Relaxed structures: F-43m AlSb(100) on I-42d CuInTe2(001)

2 cells of AlSb(100) on 1 of CuInTe2(001), with [001] along [100]; the film is strained by +0.7% and +0.7% in the plane and −0.7% along its normal. The learned potential PET-MAD placed the film on the substrate, for up to three pairs of terminations. DFT then relaxed up to 6 Å on each side of the interface, with the rest of the substrate held and the rest of the film rigid, and the same atoms of each slab alone.

The interface (16 Al, 8 Cu, 8 In, 16 Sb and 16 Te atoms), relaxed in r2SCAN+rVV10:
64
Lattice="6.2088 0 0 0 6.2088 0 0 0 64" pbc="T T F"
Te 1.667 4.446 7.013
Cu 0.487 3.672 9.042
In 2.628 5.711 9.132
Te 1.563 1.746 10.448
Te 4.738 4.439 10.5
Cu 3.118 3.091 12.02
In 0.004 0.044 12.069
Te 4.444 1.552 13.596
Te 1.765 4.657 13.596
Cu 3.104 0 15.146
In 0 3.104 15.146
Te 1.552 1.34 16.697
Te 4.657 4.869 16.697
Cu 0 0 18.248
In 3.104 3.104 18.248
Te 4.869 1.552 19.799
Te 1.34 4.657 19.799
In 3.104 0 21.35
Cu 0 3.104 21.35
Te 1.552 1.765 22.901
Te 4.657 4.444 22.901
In 0 0 24.451
Cu 3.104 3.104 24.451
Te 4.444 1.552 26.002
Te 1.765 4.657 26.002
In 0.007 3.099 27.546
Cu 3.109 6.202 27.551
Te 1.555 1.339 29.098
Te 4.652 4.85 29.095
Cu 6.188 0.01 30.631
In 3.006 3.182 30.662
Te 4.732 1.471 32.202
Sb 1.381 4.81 32.192
Al 0.034 3.125 33.74
Al 3.072 6.16 33.731
Sb 1.556 1.542 35.257
Sb 4.65 4.641 35.258
Al 3.092 3.102 36.788
Al 6.203 6.2 36.779
Sb 4.648 1.547 38.311
Sb 1.544 4.651 38.311
Al 6.2 3.099 39.842
Al 3.096 6.204 39.842
Sb 1.544 1.547 41.373
Sb 4.648 4.651 41.373
Al 3.096 3.099 42.903
Al 6.2 6.204 42.903
Sb 4.648 1.547 44.434
Sb 1.544 4.651 44.434
Al 6.2 3.099 45.965
Al 3.096 6.204 45.965
Sb 1.544 1.547 47.496
Sb 4.648 4.651 47.496
Al 3.096 3.099 49.027
Al 6.2 6.204 49.027
Sb 4.648 1.547 50.557
Sb 1.544 4.651 50.557
Al 0.001 3.116 52.075
Al 3.076 6.191 52.084
Sb 1.547 1.567 53.622
Sb 4.664 4.662 53.621
Al 5.76 0.461 55
Al 3.557 2.666 55.001
Sb 4.568 1.472 57.006

The strained slab of F-43m AlSb(100) alone (16 Al and 16 Sb atoms), relaxed in r2SCAN+rVV10:
32
Lattice="6.2088 0 0 0 6.2088 0 0 0 38.4" pbc="T T F"
Sb 1.407 4.781 6.623
Al 0.453 3.54 8.605
Al 2.648 5.737 8.604
Sb 1.563 1.546 10.001
Sb 4.644 4.628 10
Al 6.181 0.009 11.541
Al 3.1 3.09 11.563
Sb 4.641 1.549 13.078
Sb 1.537 4.653 13.078
Al 6.194 3.101 14.608
Al 3.089 6.206 14.608
Sb 1.537 1.549 16.139
Sb 4.641 4.653 16.139
Al 3.089 3.101 17.67
Al 6.194 6.206 17.67
Sb 4.641 1.549 19.201
Sb 1.537 4.653 19.201
Al 6.194 3.101 20.732
Al 3.089 6.206 20.732
Sb 1.537 1.549 22.262
Sb 4.641 4.653 22.262
Al 3.089 3.101 23.793
Al 6.194 6.206 23.793
Sb 4.641 1.549 25.324
Sb 1.537 4.653 25.324
Al 6.204 3.118 26.841
Al 3.07 6.193 26.851
Sb 1.541 1.569 28.389
Sb 4.657 4.664 28.388
Al 5.753 0.463 29.767
Al 3.55 2.668 29.767
Sb 4.561 1.474 31.773

The interface (16 Al, 8 Cu, 8 In, 16 Sb and 16 Te atoms), relaxed in r2SCAN+rVV10:
64
Lattice="6.2088 0 0 0 6.2088 0 0 0 61.44" pbc="T T F"
Te 1.667 4.446 6.584
Cu 0.487 3.672 8.613
In 2.628 5.711 8.703
Te 1.563 1.746 10.019
Te 4.738 4.439 10.071
In 0.004 0.044 11.64
Cu 3.118 3.091 11.591
Te 4.444 1.552 13.167
Te 1.765 4.657 13.167
Cu 3.104 0 14.717
In 0 3.104 14.717
Te 1.552 1.34 16.268
Te 4.657 4.869 16.268
Cu 0 0 17.819
In 3.104 3.104 17.819
Te 4.869 1.552 19.37
Te 1.34 4.657 19.37
In 3.104 0 20.921
Cu 0 3.104 20.921
Te 1.552 1.765 22.472
Te 4.657 4.444 22.472
In 0 0 24.022
Cu 3.104 3.104 24.022
Te 4.444 1.552 25.573
Te 1.765 4.657 25.573
In 0.012 3.095 27.123
Cu 3.115 6.196 27.12
Te 1.591 1.366 28.678
Te 4.629 4.821 28.672
Cu 6.026 0.202 30.104
In 2.863 3.308 30.362
Al 1.153 5.031 31.459
Te 4.694 1.523 31.832
Sb 0.085 3.502 33.376
Sb 2.701 6.112 33.362
Al 1.411 1.706 34.864
Al 4.487 4.795 34.868
Sb 6.026 0.176 36.383
Sb 2.946 3.253 36.404
Al 4.487 1.715 37.926
Al 1.382 4.819 37.926
Sb 2.934 0.163 39.456
Sb 6.039 3.267 39.456
Al 1.382 1.715 40.987
Al 4.487 4.819 40.987
Sb 6.039 0.163 42.518
Sb 2.934 3.267 42.518
Al 4.487 1.715 44.049
Al 1.382 4.819 44.049
Sb 2.934 0.163 45.58
Sb 6.039 3.267 45.58
Al 1.382 1.715 47.111
Al 4.487 4.819 47.111
Sb 6.039 0.163 48.641
Sb 2.934 3.267 48.641
Al 4.487 1.715 50.172
Al 1.382 4.819 50.172
Sb 2.961 0.187 51.707
Sb 6.013 3.243 51.698
Al 1.375 1.716 53.282
Al 4.487 4.81 53.282
Al 4.487 1.68 54.159
Sb 2.757 3.438 54.86
Sb 0.031 6.165 54.856

The strained slab of F-43m AlSb(100) alone (16 Al and 16 Sb atoms), relaxed in r2SCAN+rVV10:
32
Lattice="6.2088 0 0 0 6.2088 0 0 0 35.84" pbc="T T F"
Sb 3.139 0.374 7.076
Sb 5.825 3.059 7.077
Al 1.373 4.825 7.431
Al 1.38 1.718 8.7
Al 4.482 4.82 8.699
Sb 6.044 0.157 10.269
Sb 2.926 3.275 10.271
Al 4.485 1.715 11.797
Al 1.381 4.819 11.797
Sb 2.933 0.163 13.328
Sb 6.037 3.267 13.328
Al 1.381 1.715 14.858
Al 4.485 4.819 14.858
Sb 6.037 0.163 16.389
Sb 2.933 3.267 16.389
Al 4.485 1.715 17.92
Al 1.381 4.819 17.92
Sb 2.933 0.163 19.451
Sb 6.037 3.267 19.451
Al 1.381 1.715 20.982
Al 4.485 4.819 20.982
Sb 6.037 0.163 22.512
Sb 2.933 3.267 22.512
Al 4.485 1.715 24.043
Al 1.381 4.819 24.043
Sb 2.96 0.188 25.578
Sb 6.012 3.243 25.569
Al 1.374 1.716 27.153
Al 4.485 4.81 27.153
Al 4.485 1.68 28.03
Sb 2.756 3.438 28.731
Sb 0.03 6.165 28.727
